Relaxed crystal structures

Cs2AuBrF8 (Immm), relaxed in r2SCAN+rVV10:
{"group": "Immm", "cell": {"a": 5.259, "b": 6.593, "c": 12.578}, "sites": [["Cs", "4i", 0, 0, 0.217], ["Au", "2b", 0, 0.5, 0.5], ["Br", "2d", 0.5, 0, 0.5], ["F", "4g", 0, 0.2103, 0], ["F", "4j", 0.5, 0, 0.347], ["F", "8l", 0, 0.298, 0.3886]]}

AuF3 (P6122), relaxed in r2SCAN+rVV10:
{"group": "P6_122", "cell": {"a": 4.981, "c": 16.575}, "sites": [["Au", "6b", 0.2349, 0.4698, 0.25], ["F", "6a", 0.1424, 0, 0], ["F", "12c", 0.32, 0.7785, 0.3289]]}

AuF3 (C2/c), relaxed in r2SCAN+rVV10:
{"group": "C2/c", "cell": {"a": 8.786, "b": 4.745, "c": 6.903, "beta": 126.39}, "sites": [["Au", "4a", 0, 0, 0], ["F", "4e", 0, 0.2082, 0.25], ["F", "8f", 0.1511, -0.2903, 0.229]]}

AuF3 (Cmcm), relaxed in r2SCAN+rVV10:
{"group": "Cmcm", "cell": {"a": 11.733, "b": 3.65, "c": 6.836}, "sites": [["Au", "4a", 0, 0, 0], ["F", "4c", 0, 0.2774, 0.25], ["F", "8e", 0.1617, 0, 0]]}

BrF3 (Cmc21), relaxed in r2SCAN:
{"group": "Cmc2_1", "cell": {"a": 5.365, "b": 7.545, "c": 6.332}, "sites": [["Br", "4a", 0, 0.1582, 0.25], ["F", "4a", 0, -0.071, 0.4093], ["F", "4a", 0, 0.2591, 0.5007], ["F", "4a", 0, 0.3756, 0.1333]]}

BrF (Cc), relaxed in r2SCAN+rVV10:
{"group": "Cc", "cell": {"a": 7.821, "b": 3.847, "c": 7.047, "beta": 124.19}, "sites": [["Br", "4a", 0, 0.0187, 0], ["F", "4a", -0.0004, 0.2593, 0.2346]]}

CsBr2F (P-6m2), relaxed in r2SCAN+rVV10:
{"group": "P-6m2", "cell": {"a": 4.933, "c": 7.316}, "sites": [["Cs", "1c", "1/3", "2/3", 0], ["F", "1a", 0, 0, 0], ["Br", "2g", 0, 0, 0.338]]}

CsBr2F (Pmmm), relaxed in r2SCAN+rVV10:
{"group": "Pmmm", "cell": {"a": 4.329, "b": 13.487, "c": 7.306}, "sites": [["Cs", "1e", 0, 0.5, 0], ["Cs", "2o", 0.5, 0.1498, 0], ["F", "1a", 0, 0, 0], ["F", "2o", 0.5, 0.3525, 0], ["Br", "2q", 0, 0, 0.3381], ["Br", "4v", 0.5, 0.348, 0.3377]]}

CsBr2F (Amm2), relaxed in r2SCAN+rVV10:
{"group": "Amm2", "cell": {"a": 7.307, "b": 4.313, "c": 17.612}, "sites": [["Cs", "2a", 0, 0, 0], ["Cs", "2a", 0, 0, 0.233], ["F", "2a", 0, 0, 0.6101], ["F", "2a", 0, 0, 0.8412], ["Br", "4c", 0.338, 0, 0.6086], ["Br", "4c", 0.3379, 0, 0.8443]]}

CsBr2F (Cm), relaxed in r2SCAN+rVV10:
{"group": "Cm", "cell": {"a": 17.58, "b": 4.312, "c": 7.345, "beta": 89.26}, "sites": [["Cs", "2a", 0, 0, 0], ["Cs", "2a", 0.233, 0, -0.0012], ["F", "2a", 0.6103, 0, -0.0213], ["F", "2a", 0.8409, 0, 0.0305], ["Br", "2a", 0.6079, 0, 0.3356], ["Br", "2a", 0.6087, 0, 0.6589], ["Br", "2a", 0.8438, 0, 0.3422], ["Br", "2a", 0.8456, 0, 0.6661]]}

CsF3 (P4/mmm), relaxed in r2SCAN+rVV10:
{"group": "P4/mmm", "cell": {"a": 4.093, "c": 5.73}, "sites": [["Cs", "1c", 0.5, 0.5, 0], ["F", "1a", 0, 0, 0], ["F", "2g", 0, 0, 0.3637]]}

AuF5 (C2/c), relaxed in r2SCAN+rVV10:
{"group": "C2/c", "cell": {"a": 9.341, "b": 4.728, "c": 7.413, "beta": 112.94}, "sites": [["Au", "4a", 0, 0, 0], ["F", "4e", 0, 0.1695, 0.25], ["F", "8f", -0.1992, 0.1544, -0.1455], ["F", "8f", -0.0958, -0.3278, 0.0506]]}

CsBr2F (Cmcm), relaxed in r2SCAN+rVV10:
{"group": "Cmcm", "cell": {"a": 7.247, "b": 13.194, "c": 5.779}, "sites": [["Cs", "4c", 0, 0.1245, 0.25], ["F", "4c", 0, 0.9029, 0.25], ["Br", "8g", 0.3351, 0.8925, 0.25]]}

CsBr2F (P21/m), relaxed in r2SCAN+rVV10:
{"group": "P2_1/m", "cell": {"a": 7.421, "b": 5.611, "c": 7.477, "beta": 116.94}, "sites": [["Cs", "2e", 0.2559, 0.25, 0.1577], ["F", "2e", 0.8435, 0.25, 0.8264], ["Br", "2e", 0.7641, 0.25, 0.1834], ["Br", "2e", 0.8074, 0.25, 0.5262]]}
